Relaxed point defects in HfGe2O6 (C2/c)

Each is one defect in a periodic cell, named by the atoms that it adds and removes. Nearby atoms may have rearranged, and its site needn't be the most stable one. Unless it was free, the lattice is the bulk crystal's, which may come from another functional.

One interstitial Ag atom (AgGe16Hf8O48, charge +2, atomic moments summing to 0.9 μB), loosely relaxed in r2SCAN:
73
Lattice="-10.1874 0 0.0137 -1.8772 9.2965 5.3284 1.8772 9.2965 -5.3284" pbc="T T T"
O -4.801 9.637 -4.936
O -7.425 8.555 -4.481
Ge -1.67 8.505 -3.991
O -7.296 11.445 -4.04
O -5.095 6.955 -3.892
Ge -5.69 8.588 -3.853
Hf 1.335 10.283 -3.899
O -0.147 11.53 -3.799
O -0.008 8.661 -3.318
O -2.86 9.045 -2.817
O -0.33 4.888 -2.667
O -0.359 14.053 -2.559
O -5.65 9.239 -2.235
O -3.143 5.244 -2.103
O -3.263 14.318 -2.029
O -8.416 9.863 -1.886
Ge -1.621 14.909 -1.693
O -8.295 7.005 -1.476
O -5.991 2.431 -1.36
Hf -4.518 3.714 -1.428
Ge -7.636 5.396 -1.358
Ge -1.492 5.411 -1.435
Ge -7.639 14.736 -1.438
Hf 0.414 8.299 -1.252
O -3.397 11.393 -1.321
Hf -4.663 12.863 -1.342
Ge -2.746 9.776 -1.229
Ge -6.774 10.162 -1.231
O -6.357 11.854 -1.23
O -1.105 7.079 -1.134
O -0.992 16.449 -0.992
O -5.991 14.548 -0.766
O -5.964 5.235 -0.741
O -1.045 9.79 -0.624
O -8.635 4.317 -0.412
O -8.734 13.914 -0.317
O -3.697 8.742 -0.152
O -3.72 0.196 -0.102
O -1.27 4.49 0.04
O -1.421 14.111 0.004
O -6.6 9.59 0.414
O -4.077 4.17 0.59
O -4.147 13.362 0.616
O -9.277 8.703 0.747
Ag -10.448 15.716 0.93
O -3.931 16.137 0.99
Ge -2.42 3.908 1.236
O -9.124 11.512 1.186
Ge -8.49 13.123 1.228
Ge -2.47 13.252 1.193
Hf -5.503 14.977 1.22
Ge -8.609 3.795 1.266
Hf -5.611 5.514 1.306
O -6.966 6.903 1.319
Hf -0.477 10.3 1.325
Ge -7.604 8.533 1.393
O -1.917 11.62 1.415
Ge -3.533 8.402 1.546
O -6.94 4.005 1.919
O -3.973 6.703 1.875
O -6.859 13.375 1.879
O -1.864 8.753 2.085
O -9.626 4.841 2.25
O -9.537 14.191 2.254
O -4.63 9.351 2.526
O -7.541 8.981 3.086
O -10.175 9.971 3.383
O -4.844 11.819 3.85
O -10.106 7.093 3.88
Hf -11.457 8.472 4.043
Ge -8.49 10.108 4.038
Ge -4.433 10.145 4.077
O -2.775 9.88 4.728

One interstitial P atom (Ge16Hf8O48P, charge -3), loosely relaxed in r2SCAN:
73
Lattice="-10.1874 0 0.0137 -1.8772 9.2965 5.3284 1.8772 9.2965 -5.3284" pbc="T T T"
O -7.39 8.786 -4.671
Ge -1.335 8.097 -4.067
Ge -5.773 8.398 -3.995
Hf -8.733 10.421 -4.019
O -5.512 6.686 -3.779
O 0.153 9.004 -3.333
O -2.405 9.23 -3.079
O -5.512 9.239 -2.476
O -0.52 14.246 -2.32
O -0.75 4.304 -2.219
O -8.205 9.978 -1.993
O -3.429 14.882 -2.022
O -3.359 5.213 -1.845
O -3.561 11.279 -1.671
O -8.19 7.076 -1.504
O -0.949 7.137 -1.531
Ge -2.588 9.853 -1.469
Hf -9.631 8.437 -1.394
Ge -6.519 10.238 -1.408
O -3.251 2.257 -1.279
Ge -7.746 5.405 -1.264
Ge -1.647 5.519 -1.348
Ge -1.768 15.008 -1.255
O -6.125 11.913 -1.23
Hf -4.333 13.024 -1.225
Ge -7.765 14.605 -1.224
Hf -4.632 3.599 -1.147
O -6.184 2.368 -0.965
O -6.081 5.167 -0.663
O -0.892 9.955 -0.748
O -2.301 13.257 -0.631
O -6.097 14.518 -0.625
O -3.406 8.895 -0.252
O -8.84 13.764 -0.103
O -8.808 4.716 -0.048
O -6.516 18.304 0.125
O -6.419 9.46 0.174
O -1.56 5.258 0.388
O -9.216 8.785 0.616
O -4.155 4.082 0.822
O -4.3 13.343 0.861
P -1.481 15.614 0.908
O -4.098 6.812 1.076
O -8.921 2.172 1.204
Hf -0.5 10.371 1.249
Hf -5.652 5.706 1.323
Ge -7.552 8.681 1.252
O -8.96 11.35 1.29
Ge -2.46 13.478 1.262
O -4.49 16.16 1.33
O -1.701 2.596 1.443
O -7.116 6.994 1.355
Hf -5.747 14.786 1.415
Ge -8.546 3.849 1.471
Ge -2.457 4.179 1.452
Ge -3.392 8.359 1.465
O -1.691 11.843 1.458
Ge -8.647 13.042 1.483
O -1.69 8.804 1.893
O -6.899 4.126 2.052
O -4.446 9.568 2.249
O -7.022 13.228 2.167
O -9.768 4.562 2.523
O -9.808 13.75 2.599
O -7.382 9.358 2.866
O -10.175 9.855 3.342
O -3.11 7.475 3.417
O -10.271 6.939 3.948
Hf -1.396 8.378 3.951
Ge -4.449 9.936 3.97
Ge -8.53 10.019 4.032
O -2.766 9.965 4.634
O -5.378 8.865 4.99

One interstitial P atom (Ge16Hf8O48P, charge -1), loosely relaxed in r2SCAN:
73
Lattice="-10.1874 0 0.0137 -1.8772 9.2965 5.3284 1.8772 9.2965 -5.3284" pbc="T T T"
O -4.541 9.192 -5.09
O -7.318 8.889 -4.572
Ge -1.522 8.471 -4.127
Ge -5.694 8.529 -3.944
Hf -8.774 10.379 -3.894
O -7.234 11.565 -3.949
O -5.337 6.82 -3.786
O -0.026 11.689 -3.675
O 0.028 8.879 -3.244
O -2.607 9.368 -3.007
O -0.476 4.77 -2.607
O -5.487 9.341 -2.401
O -3.256 5.249 -1.982
O -3.236 14.258 -1.98
O -8.297 9.866 -1.89
Ge -1.574 5.47 -1.417
O -8.221 7.075 -1.393
Ge -2.602 9.896 -1.356
Hf -4.567 3.635 -1.315
Ge -7.656 5.427 -1.322
O -1.052 7.124 -1.274
Hf -9.717 8.357 -1.285
Ge -6.638 10.031 -1.261
O -3.337 11.485 -1.32
Hf -4.69 12.866 -1.263
Ge -7.744 14.738 -1.309
O -6.022 2.331 -1.189
Ge -1.629 14.475 -1.165
O -6.268 11.715 -1.026
O -6.009 5.18 -0.657
O -6.075 14.519 -0.672
O -0.936 9.903 -0.632
O -8.736 4.483 -0.302
O -3.528 8.846 -0.306
O -8.782 13.759 -0.28
P -1.509 16.45 -0.17
O -1.431 13.212 0.06
O -1.377 4.733 0.159
O -6.473 9.134 0.234
O -4.121 4.091 0.697
O -9.273 8.69 0.738
O -4.211 13.328 0.725
O -4.268 16.236 1.231
Ge -7.616 8.375 1.332
O -9.155 11.472 1.303
Ge -8.626 13.127 1.348
Hf -5.652 14.925 1.344
Ge -8.632 3.93 1.354
Ge -2.446 4.011 1.35
Hf -5.583 5.537 1.391
O -4.233 6.906 1.383
Ge -3.512 8.501 1.428
Hf -0.495 10.239 1.379
Ge -2.581 12.955 1.383
O -7.203 6.685 1.466
O -2.079 11.345 1.806
O -6.986 3.999 2.036
O -1.784 8.651 1.968
O -6.971 13.322 2.007
O -4.473 9.785 2.187
O -9.72 4.865 2.367
O -9.689 14.068 2.385
O -2.358 4.956 2.833
O -7.401 9.089 2.916
O -10.137 9.845 3.409
O -3.453 8.015 3.728
Ge -4.31 10.133 3.919
O -4.861 11.823 3.873
O -10.212 7.076 3.994
Ge -8.446 9.977 4.014
Hf -11.619 8.45 4.08
O -2.679 10.166 4.72
O -5.474 9.468 5.078

One interstitial P atom (Ge16Hf8O48P, charge +1), loosely relaxed in r2SCAN:
73
Lattice="-10.1874 0 0.0137 -1.8772 9.2965 5.3284 1.8772 9.2965 -5.3284" pbc="T T T"
O -4.575 8.958 -5.073
O -7.41 8.794 -4.639
O -2.487 7.099 -4.054
Ge -5.818 8.424 -3.971
Ge -1.769 8.7 -3.989
O -7.203 11.489 -3.966
Hf -8.785 10.324 -3.946
O -0.031 11.627 -3.865
O -0.076 8.814 -3.362
O -2.734 9.698 -2.914
O -7.516 5.043 -2.576
O -0.458 4.792 -2.498
O -0.432 14.076 -2.472
O -5.614 8.992 -2.345
O -3.283 5.251 -2.033
O -8.325 9.899 -1.95
O -3.219 14.551 -1.937
Ge -7.689 14.563 -1.508
O -2.956 2.622 -1.389
Hf -4.668 3.606 -1.416
Ge -1.622 5.518 -1.396
O -8.277 7.243 -1.364
O -1.177 7.205 -1.285
Hf 0.348 8.423 -1.341
Ge -6.65 9.99 -1.309
Ge -2.565 10.223 -1.253
Hf -4.603 12.983 -1.307
Ge -1.559 14.763 -1.311
O -5.897 11.557 -1.212
O -2.958 11.918 -1.248
O -8.486 16.091 -1.206
O -1.196 16.457 -1.122
Ge -7.594 5.709 -0.884
O -8.29 12.996 -0.907
O -6.043 14.546 -0.713
O -5.877 5.175 -0.638
O -0.917 9.972 -0.598
O -8.599 4.368 -0.346
O -3.673 9.302 -0.248
O -1.41 4.856 0.204
O -1.31 13.947 0.238
O -6.586 9.331 0.317
O -4.131 4.084 0.69
O -9.36 8.693 0.72
O -4.131 13.5 0.705
Ge -8.432 13.057 0.877
O -7.196 6.615 0.956
Ge -7.695 8.312 1.22
Ge -8.529 3.833 1.308
Ge -2.452 3.97 1.296
O -4.164 7.001 1.294
O -9.2 11.564 1.341
Ge -2.472 13.181 1.343
Hf -5.576 14.882 1.303
Hf -5.437 5.554 1.357
Ge -3.579 8.646 1.371
P -9.244 15.165 1.416
Hf -10.654 10.283 1.456
O -7.532 15.896 1.513
O -2.007 11.522 1.585
O -6.871 13.226 1.86
O -6.881 4.036 2.011
O -1.91 8.741 2.041
O -9.511 5.07 2.095
O -4.628 9.574 2.42
O -7.506 8.632 2.939
O -10.095 9.7 3.402
Hf -1.477 8.284 4.033
Ge -8.389 9.745 3.994
Ge -4.424 10.227 4.03
O -7.749 11.369 4.076
O -2.778 9.92 4.668
O -5.591 9.396 5.062

One interstitial P atom (Ge16Hf8O48P, charge +3), loosely relaxed in r2SCAN:
73
Lattice="-10.1874 0 0.0137 -1.8772 9.2965 5.3284 1.8772 9.2965 -5.3284" pbc="T T T"
O -4.55 9.099 -5.095
O -7.392 8.721 -4.672
Ge -1.791 8.782 -4.067
Hf 1.413 10.265 -4.111
O -2.417 7.149 -4.023
Ge -5.76 8.422 -4.009
O -0.097 11.49 -4.041
O -5.377 6.736 -3.767
O -0.091 8.821 -3.45
O -2.693 9.905 -3.021
O -7.902 4.633 -2.532
O -5.567 9.234 -2.466
O -0.51 13.723 -2.372
O -0.25 4.472 -2.248
O -8.347 9.966 -2.071
O -3.13 5.184 -1.999
O -3.216 14.46 -1.993
P -9.107 3.74 -1.763
O -8.137 7.299 -1.691
Hf 0.413 8.438 -1.492
Hf -4.574 3.53 -1.394
Ge -6.684 10.082 -1.426
O -6.152 11.752 -1.39
Ge -1.518 5.431 -1.311
O -0.959 7.067 -1.322
Ge -2.579 10.136 -1.299
Hf -4.792 13.107 -1.336
Ge -1.539 14.666 -1.311
Ge -7.768 14.728 -1.242
O -1.015 16.309 -1.214
Ge -7.434 5.938 -0.934
O -3.114 11.835 -0.945
O -5.882 5.142 -0.723
O -0.912 9.928 -0.7
O -6.086 14.533 -0.632
O -3.615 9.076 -0.375
O -8.71 4.683 -0.314
O -8.9 14.006 -0.102
O -6.539 9.494 0.224
O -1.358 4.791 0.306
O -1.488 13.909 0.286
O -9.255 8.705 0.571
O -4.131 4.018 0.656
Ge -2.659 12.673 0.707
O -4.265 13.42 0.7
O -7.109 6.73 0.794
O -9.163 2.273 1.032
Ge -7.591 8.448 1.15
O -4.045 6.858 1.245
Ge -2.457 3.848 1.312
Hf -5.394 5.51 1.308
Ge -3.482 8.516 1.286
O -9.26 11.586 1.297
Ge -8.684 3.878 1.402
Hf -10.594 10.161 1.376
Ge -8.684 13.21 1.435
Hf -5.579 15.01 1.411
O -2.039 11.331 1.577
O -7.014 4.177 1.948
O -1.821 8.639 1.936
O -7.02 13.382 2.022
O -4.588 9.402 2.31
O -9.765 4.7 2.484
O -7.44 8.707 2.864
O -10.068 9.726 3.319
O -4.787 11.823 3.761
O -10.042 7.094 3.909
Ge -8.377 9.762 3.947
Ge -4.404 10.127 3.893
Hf -1.408 8.28 3.967
O -7.776 11.411 3.99
O -2.762 9.851 4.542
O -5.598 9.382 4.952

One interstitial P atom (Ge16Hf8O48P, charge -2, atomic moments summing to 0.6 μB), loosely relaxed in r2SCAN:
73
Lattice="-10.1874 0 0.0137 -1.8772 9.2965 5.3284 1.8772 9.2965 -5.3284" pbc="T T T"
O -4.807 9.11 -5.06
O -7.422 9.112 -4.772
Ge -1.689 8.496 -4.034
Hf 1.344 10.422 -4.002
Ge -5.98 8.301 -3.902
O -4.97 6.83 -3.823
O -0.269 11.544 -3.821
O -0.074 8.884 -3.407
P -7.981 6.963 -3.183
O -2.833 9.165 -2.885
O -5.64 9.29 -2.454
O -0.477 4.365 -2.429
O -0.461 14.026 -2.45
O -3.176 5.189 -1.982
O -8.366 9.965 -2.004
O -3.213 14.487 -1.993
O -3.152 11.674 -1.573
Ge -7.582 5.526 -1.505
Hf -4.685 3.607 -1.356
Ge -1.499 5.332 -1.377
O -0.896 6.963 -1.365
Hf -9.647 8.295 -1.406
Ge -2.61 10.021 -1.377
Hf -4.649 12.937 -1.404
Ge -6.704 10.076 -1.305
Ge -1.579 14.804 -1.334
O -5.938 2.15 -1.16
O -6.176 11.75 -1.229
Ge -7.665 14.832 -1.228
O -8.322 16.451 -1.179
O -1.13 16.482 -1.187
O -0.945 9.806 -0.768
O -5.975 5.194 -0.693
O -7.936 7.449 -0.715
O -5.983 14.535 -0.688
O -8.747 4.887 -0.296
O -3.724 9.257 -0.246
O -8.721 13.904 -0.163
O -1.391 14.036 0.235
O -1.379 4.697 0.251
O -6.629 9.537 0.36
O -4.132 13.294 0.602
O -4.173 4.057 0.66
O -9.467 8.626 0.709
O -9.05 11.363 0.927
Ge -7.716 8.324 1.104
O -3.898 16.08 1.127
O -9.403 2.557 1.225
O -4.02 6.852 1.206
Ge -2.481 13.096 1.25
Ge -2.53 3.924 1.331
Ge -8.68 4.14 1.278
Hf -5.54 5.598 1.308
Ge -3.564 8.53 1.336
Hf -10.611 10.23 1.278
O -1.986 11.439 1.261
Ge -8.547 12.986 1.332
Hf -5.454 14.866 1.334
O -6.996 6.796 1.586
O -6.993 4.064 1.928
O -6.864 13.25 1.934
O -1.909 8.741 1.972
O -9.635 5.099 2.406
O -4.675 9.352 2.414
O -9.528 13.307 2.74
O -7.651 8.986 2.791
O -10.225 9.921 3.308
O -4.942 11.791 3.848
Hf -1.479 8.462 3.997
Ge -8.541 9.842 4.017
Ge -4.557 10.103 3.988
O -2.899 9.97 4.621
O -5.679 9.278 5.062

One interstitial P atom (Ge16Hf8O48P, atomic moments summing to 0.5 μB), loosely relaxed in r2SCAN:
73
Lattice="-10.1874 0 0.0137 -1.8772 9.2965 5.3284 1.8772 9.2965 -5.3284" pbc="T T T"
O -4.686 9.576 -4.975
O -7.391 8.814 -4.547
Ge -1.63 8.517 -3.977
O -5.102 6.965 -3.902
Ge -5.709 8.605 -3.936
Hf -8.793 10.376 -3.92
O -0.18 11.539 -3.799
O 0.02 8.759 -3.317
O -2.767 9.155 -2.796
O -0.474 4.498 -2.524
O -0.469 14.067 -2.527
O -5.637 9.213 -2.293
O -3.204 5.258 -2.062
O -3.256 14.498 -2.002
O -8.382 9.981 -1.913
O -3.159 11.686 -1.508
O -3.064 2.543 -1.442
Hf -4.638 3.728 -1.399
Ge -1.528 5.362 -1.423
Hf -4.665 12.944 -1.4
Ge -7.664 14.751 -1.402
Ge -1.604 14.795 -1.401
Ge -7.594 5.852 -1.256
O -0.904 6.989 -1.309
Hf 0.41 8.411 -1.267
Ge -2.65 10.037 -1.289
O -8.321 16.358 -1.252
Ge -6.728 10.077 -1.213
O -6.184 11.742 -1.171
O -1.141 16.456 -1.147
O -8.012 7.538 -0.855
O -5.943 5.322 -0.717
O -6.003 14.567 -0.749
O -0.975 9.855 -0.646
O -8.627 13.56 -0.519
O -8.654 4.714 -0.382
O -3.727 9.249 -0.158
O -1.453 13.931 0.116
O -1.389 4.632 0.158
O -6.627 9.504 0.437
O -4.175 4.086 0.638
O -4.206 13.35 0.61
O -9.477 8.61 0.843
O -8.942 11.157 1.06
Ge -8.43 12.814 1.051
O -3.964 16.146 1.099
O -9.257 2.4 1.204
Ge -8.619 4.025 1.219
Ge -2.549 13.096 1.214
Ge -2.519 3.904 1.288
Hf -5.548 5.623 1.323
O -4.043 6.878 1.312
Ge -7.736 8.407 1.283
Hf -5.526 14.971 1.251
Ge -3.565 8.547 1.436
Hf -10.677 10.234 1.421
O -2.031 11.447 1.351
O -7.069 6.804 1.493
O -6.96 4.044 1.918
O -6.933 13.36 1.869
P -9.987 15.086 1.873
O -9.796 13.472 1.996
O -1.897 8.731 2.071
O -9.619 5.057 2.23
O -4.65 9.402 2.51
O -7.624 8.956 2.979
O -10.25 9.933 3.435
O -7.927 11.688 3.949
Ge -8.532 10.047 3.992
Hf -1.46 8.365 4.096
Ge -4.482 10.168 4.069
O -2.824 9.936 4.716
O -5.602 9.402 5.185

One interstitial P atom (Ge16Hf8O48P, charge +2, atomic moments summing to 0.8 μB), loosely relaxed in r2SCAN:
73
Lattice="-10.1874 0 0.0137 -1.8772 9.2965 5.3284 1.8772 9.2965 -5.3284" pbc="T T T"
O -4.575 9.144 -5.042
O -7.404 8.72 -4.609
O -2.395 7.104 -4.059
Ge -5.765 8.408 -3.978
Ge -1.801 8.749 -4.028
Hf 1.422 10.3 -4.038
O -0.052 11.557 -3.9
O -5.357 6.716 -3.793
O -0.12 8.859 -3.414
O -2.768 9.796 -2.96
O -7.812 4.682 -2.646
O -0.406 13.985 -2.47
O -5.636 9.108 -2.365
O -0.163 4.704 -2.313
O -3.107 5.149 -2.039
O -8.367 9.934 -2.009
O -3.209 14.432 -2.026
P -9.048 3.901 -1.787
O -8.552 7.097 -1.648
Hf -4.534 3.495 -1.395
Ge -1.499 5.508 -1.358
Ge -7.029 6.214 -1.357
Hf 0.309 8.447 -1.43
Ge -6.707 10.08 -1.364
O -6.13 11.729 -1.379
Hf -4.793 13.104 -1.388
Ge -1.549 14.708 -1.358
O -1.247 7.228 -1.288
Ge -2.632 10.094 -1.252
Ge -7.757 14.697 -1.303
O -1.102 16.365 -1.125
O -3.131 11.818 -0.98
O -5.882 4.932 -0.669
O -6.07 14.539 -0.681
O -0.978 9.975 -0.624
O -8.622 4.701 -0.405
O -3.704 9.113 -0.288
O -8.806 13.795 -0.217
O -1.287 4.76 0.212
O -1.436 13.843 0.185
O -6.619 9.582 0.316
O -9.294 8.702 0.623
Ge -2.641 12.659 0.649
O -4.069 3.999 0.66
O -6.972 6.801 0.682
O -4.236 13.432 0.65
O -9.165 2.302 1.09
Ge -8.662 3.949 1.248
Ge -7.612 8.404 1.164
Ge -2.394 3.918 1.291
Hf -5.425 5.485 1.253
O -4.017 6.81 1.257
Ge -3.51 8.476 1.342
O -9.244 11.532 1.33
Hf -10.628 10.17 1.438
Ge -8.642 13.15 1.4
Hf -5.562 14.965 1.377
O -2.084 11.339 1.594
O -7.011 4.17 1.923
O -1.854 8.637 2.003
O -6.978 13.345 2
O -9.684 4.841 2.356
O -4.616 9.347 2.383
O -7.52 8.576 2.903
O -10.087 9.707 3.377
O -4.722 11.804 3.806
Ge -4.405 10.102 3.948
O -7.7 11.333 3.938
O -10.118 7.051 4.02
Hf -1.442 8.278 4.037
Ge -8.38 9.722 3.96
O -2.771 9.849 4.624
O -5.624 9.395 5.006

One interstitial P atom (Ge16Hf8O48P, charge +4, atomic moments summing to 0.7 μB), loosely relaxed in r2SCAN:
73
Lattice="-10.1874 0 0.0137 -1.8772 9.2965 5.3284 1.8772 9.2965 -5.3284" pbc="T T T"
O -4.574 9.157 -5.037
O -7.423 8.681 -4.686
Hf 1.43 10.262 -4.073
O -2.475 7.195 -3.997
Ge -5.791 8.382 -4.022
Ge -1.818 8.813 -4.035
O -0.014 11.558 -3.961
O -0.111 8.838 -3.428
O -2.668 9.981 -2.978
O -5.58 9.026 -2.409
O -0.494 13.863 -2.388
O -0.376 4.618 -2.337
O -3.206 5.238 -2.001
O -8.303 9.879 -2.032
O -3.231 14.438 -1.993
O -8.261 7.1 -1.698
Hf 0.426 8.396 -1.506
Hf -4.577 3.559 -1.391
Ge -6.63 9.978 -1.394
Ge -1.563 14.817 -1.384
Ge -1.628 5.538 -1.28
O -1.082 7.167 -1.326
Ge -2.547 10.131 -1.255
O -6.022 11.617 -1.326
Hf -4.792 13.075 -1.334
Ge -7.801 14.659 -1.317
Ge -7.543 5.854 -0.769
O -2.986 11.842 -0.778
O -5.952 5.105 -0.717
O -6.104 14.488 -0.685
O -0.884 9.94 -0.646
O -3.642 9.123 -0.353
O -8.736 4.551 -0.337
O -8.883 13.85 -0.183
O -6.505 9.356 0.25
O -1.368 4.861 0.295
O -1.497 14.166 0.258
O -9.243 8.599 0.603
O -4.101 4.049 0.661
Ge -2.58 12.878 0.692
O -4.243 13.46 0.709
O -7.178 6.655 0.884
O -9.053 2.138 1.073
Ge -7.575 8.392 1.22
O -9.015 11.373 1.204
Ge -8.643 3.788 1.336
Ge -2.422 3.897 1.327
Hf -5.404 5.476 1.316
O -4.138 6.922 1.282
Ge -3.564 8.575 1.321
Hf -10.447 10.066 1.35
Ge -8.601 13.049 1.33
Hf -5.611 15.022 1.373
O -7.308 15.978 1.404
O -1.892 8.863 1.935
O -1.528 11.928 1.872
O -6.984 4.106 1.953
O -7.002 13.367 2.003
O -4.602 9.568 2.314
O -9.746 4.562 2.444
O -9.886 13.636 2.587
O -7.458 8.63 2.933
P -11.207 12.996 3.136
O -10.034 9.74 3.326
O -10.182 7.002 3.817
O -4.757 11.892 3.84
Ge -4.41 10.183 3.947
O -3.018 7.193 3.983
Hf -1.418 8.331 3.958
Ge -8.339 9.764 3.988
O -7.736 11.402 3.959
O -2.755 9.917 4.57
O -5.61 9.415 4.982

One interstitial P atom (Ge16Hf8O48P, charge +5), loosely relaxed in r2SCAN:
73
Lattice="-10.1874 0 0.0137 -1.8772 9.2965 5.3284 1.8772 9.2965 -5.3284" pbc="T T T"
O -7.188 8.74 -4.715
Ge -2.836 8.708 -4.612
O -4.267 7.509 -4.136
Ge -5.548 8.856 -4.113
Hf 1.433 10.313 -4.111
O 0.024 11.617 -3.864
O 0.358 8.1 -3.727
O -2.326 9.366 -3.081
O -8.005 13.663 -2.786
O -5.441 9.419 -2.485
O -0.556 13.999 -2.228
O -8.343 9.789 -2.13
O -0.689 3.991 -2.016
O -3.154 5.295 -1.999
O -3.393 14.449 -1.859
Ge -1.804 15.168 -1.942
O -0.857 6.898 -1.565
O -8.109 7.092 -1.427
Hf -9.667 8.242 -1.415
Ge -2.659 9.806 -1.411
Ge -6.704 10.061 -1.404
O -3.147 2.49 -1.317
O -3.383 11.391 -1.326
O -8.552 16.046 -1.337
O -6.131 2.685 -1.231
Hf -4.541 3.839 -1.203
Ge -1.513 5.339 -1.213
Ge -7.717 5.409 -1.245
O -6.326 11.744 -1.166
Hf -4.682 12.808 -1.235
Ge -7.893 14.408 -1.211
O -0.981 9.73 -0.731
O -1.478 16.434 -0.691
O -6.036 5.281 -0.595
O -6.189 14.404 -0.557
O -3.534 8.599 -0.414
O -8.835 4.742 -0.068
O -8.889 13.471 -0.102
O -6.258 0.374 0.081
O -6.448 9.207 0.096
O -1.549 5.108 0.509
O -9.237 8.74 0.586
O -4.146 4.178 0.827
O -4.074 13.42 0.76
O -3.693 16.246 0.835
P -2.127 16.264 0.791
O -9.042 2.101 1.074
O -1.591 11.803 1.127
O -1.689 14.823 1.074
Ge -7.576 8.526 1.249
Hf -0.475 10.204 1.212
Ge -3.517 8.509 1.328
Hf -5.504 14.813 1.319
Ge -8.7 3.791 1.388
Hf -5.812 5.5 1.415
Ge -2.46 3.952 1.465
O -7.138 6.862 1.513
Ge -8.619 13.018 1.561
Ge -2.45 13.23 1.574
O -8.925 11.263 1.714
O -4.085 6.86 1.89
O -1.85 8.727 1.986
O -7.039 3.994 2.069
O -6.977 13.606 2.068
O -4.46 9.721 2.17
O -9.784 13.865 2.559
O -7.36 9.253 2.84
O -10.133 9.759 3.337
Ge -8.46 10.407 3.562
Ge -4.433 10.166 3.878
Hf -11.437 8.384 3.986
O -2.782 9.826 4.564
O -5.4 9.044 4.827

One interstitial N atom (Ge16Hf8NO48, charge -3), loosely relaxed in r2SCAN:
73
Lattice="-10.1874 0 0.0137 -1.8772 9.2965 5.3284 1.8772 9.2965 -5.3284" pbc="T T T"
O -7.414 8.737 -4.62
Ge -5.681 8.534 -4.112
Hf -8.775 10.329 -3.98
Ge -1.695 8.546 -3.879
O -0.068 11.603 -3.777
O 0.037 8.744 -3.362
O -2.638 9.512 -2.784
O -5.591 9.15 -2.466
O -0.54 14.041 -2.357
O -3.179 5.204 -1.968
O -8.305 9.938 -1.979
O -3.317 14.632 -1.988
O -3.032 11.863 -1.601
Ge -1.461 5.217 -1.437
O -0.765 6.832 -1.402
O -8.02 7.287 -1.376
Ge -6.618 10.045 -1.372
O -3.177 2.427 -1.316
Hf -4.646 3.733 -1.326
Ge -7.563 5.606 -1.332
Hf -9.699 8.324 -1.348
O -6.036 11.686 -1.311
Hf -4.596 13.02 -1.324
Ge -1.684 14.91 -1.307
O -8.47 16.145 -1.268
Ge -7.771 14.531 -1.22
Ge -2.548 10.241 -1.108
O -6.18 2.547 -1.035
O -5.925 5.338 -0.661
O -0.834 9.815 -0.718
O -6.052 14.501 -0.693
O -3.644 9.033 -0.385
O -8.701 4.719 -0.293
O -8.618 13.368 -0.242
O -6.615 0.199 0.118
O -1.41 4.738 0.262
O -6.479 9.42 0.26
O -1.738 14.441 0.349
O -4.113 13.335 0.635
O -4.154 4.154 0.737
O -9.264 8.714 0.683
O -2.508 11.032 0.861
O -9.165 2.297 1.138
Ge -2.223 12.893 1.185
Ge -8.603 3.948 1.29
Hf -5.558 5.714 1.342
O -4.085 6.978 1.303
Ge -7.604 8.599 1.345
Ge -3.534 8.651 1.326
Hf -0.472 10.298 1.33
N -0.472 12.292 1.288
Hf -5.563 14.81 1.337
O -7.006 16.177 1.341
O -4.137 16.195 1.322
Ge -2.511 3.956 1.395
O -7.09 6.92 1.382
Ge -8.912 12.896 1.479
O -8.629 11.054 1.839
O -6.959 4.134 1.946
O -1.87 8.714 1.989
O -7.01 13.345 2.048
O -9.412 14.415 2.345
O -9.708 4.729 2.417
O -4.649 9.47 2.419
O -2.485 13.349 2.918
O -7.5 9.016 3.046
O -10.299 9.833 3.393
Ge -8.575 10.24 3.773
Hf -1.429 8.331 4.017
O -3.106 7.295 4.062
Ge -4.495 10.076 4.056
O -2.81 9.951 4.659
O -5.533 9.174 5.135

One interstitial N atom (Ge16Hf8NO48, charge -1), loosely relaxed in r2SCAN:
73
Lattice="-10.1874 0 0.0137 -1.8772 9.2965 5.3284 1.8772 9.2965 -5.3284" pbc="T T T"
O -4.702 9.46 -4.921
O -7.392 8.634 -4.635
Ge -5.75 8.406 -3.975
Ge -1.678 8.584 -3.954
O -7.21 11.424 -4.025
Hf -8.75 10.218 -3.891
O -0.003 8.656 -3.37
O -2.741 9.422 -2.832
O -0.476 4.821 -2.508
O -0.448 13.759 -2.504
O -5.477 8.725 -2.268
O -3.264 5.293 -2.053
N -8.03 9.526 -2.019
O -3.18 14.505 -2.024
O -9.08 10.519 -1.804
Hf -4.632 3.704 -1.397
Ge -1.612 5.596 -1.4
O -2.942 11.827 -1.423
Hf -4.567 12.933 -1.383
Ge -1.505 14.601 -1.389
Ge -7.631 14.737 -1.435
Ge -7.731 5.426 -1.316
O -1.198 7.272 -1.261
Hf 0.437 8.486 -1.286
O -6.039 2.366 -1.241
Ge -6.406 9.814 -1.219
Ge -2.611 10.124 -1.242
O -5.835 11.47 -1.235
O -0.974 16.255 -1.237
O -8.458 6.97 -1.107
O -5.983 14.445 -0.78
O -6.032 5.253 -0.714
O -1.036 9.869 -0.489
O -8.617 4.2 -0.415
O -8.718 13.836 -0.381
O -3.805 9.438 -0.142
O -1.437 4.848 0.177
O -1.357 13.856 0.191
O -6.441 9.272 0.455
O -4.16 4.114 0.608
O -4.147 13.384 0.646
O -9.274 8.822 0.778
O -1.998 2.189 1.119
Ge -2.478 3.85 1.188
O -4.121 6.958 1.183
Hf -5.549 14.9 1.247
O -7.133 16.039 1.185
O -4.148 16.25 1.153
Ge -8.547 3.771 1.281
Hf -5.549 5.628 1.303
O -9.287 11.674 1.345
Ge -2.507 13.187 1.344
Ge -8.651 13.292 1.28
Ge -7.653 8.424 1.416
Ge -3.602 8.614 1.406
O -7.151 6.75 1.498
Hf -10.691 10.33 1.462
O -2.072 11.528 1.634
O -6.889 3.997 1.94
O -6.968 13.365 1.918
O -1.918 8.75 2.023
O -9.607 4.762 2.278
O -9.614 14.354 2.297
O -4.643 9.358 2.589
O -7.531 9.017 3.061
O -10.208 9.88 3.44
O -10.048 7.093 3.786
O -4.916 11.85 3.81
Hf -1.426 8.285 4.006
Ge -8.533 10.029 4.081
Ge -4.417 10.199 4.121
O -2.764 9.827 4.677
O -5.598 9.427 5.173
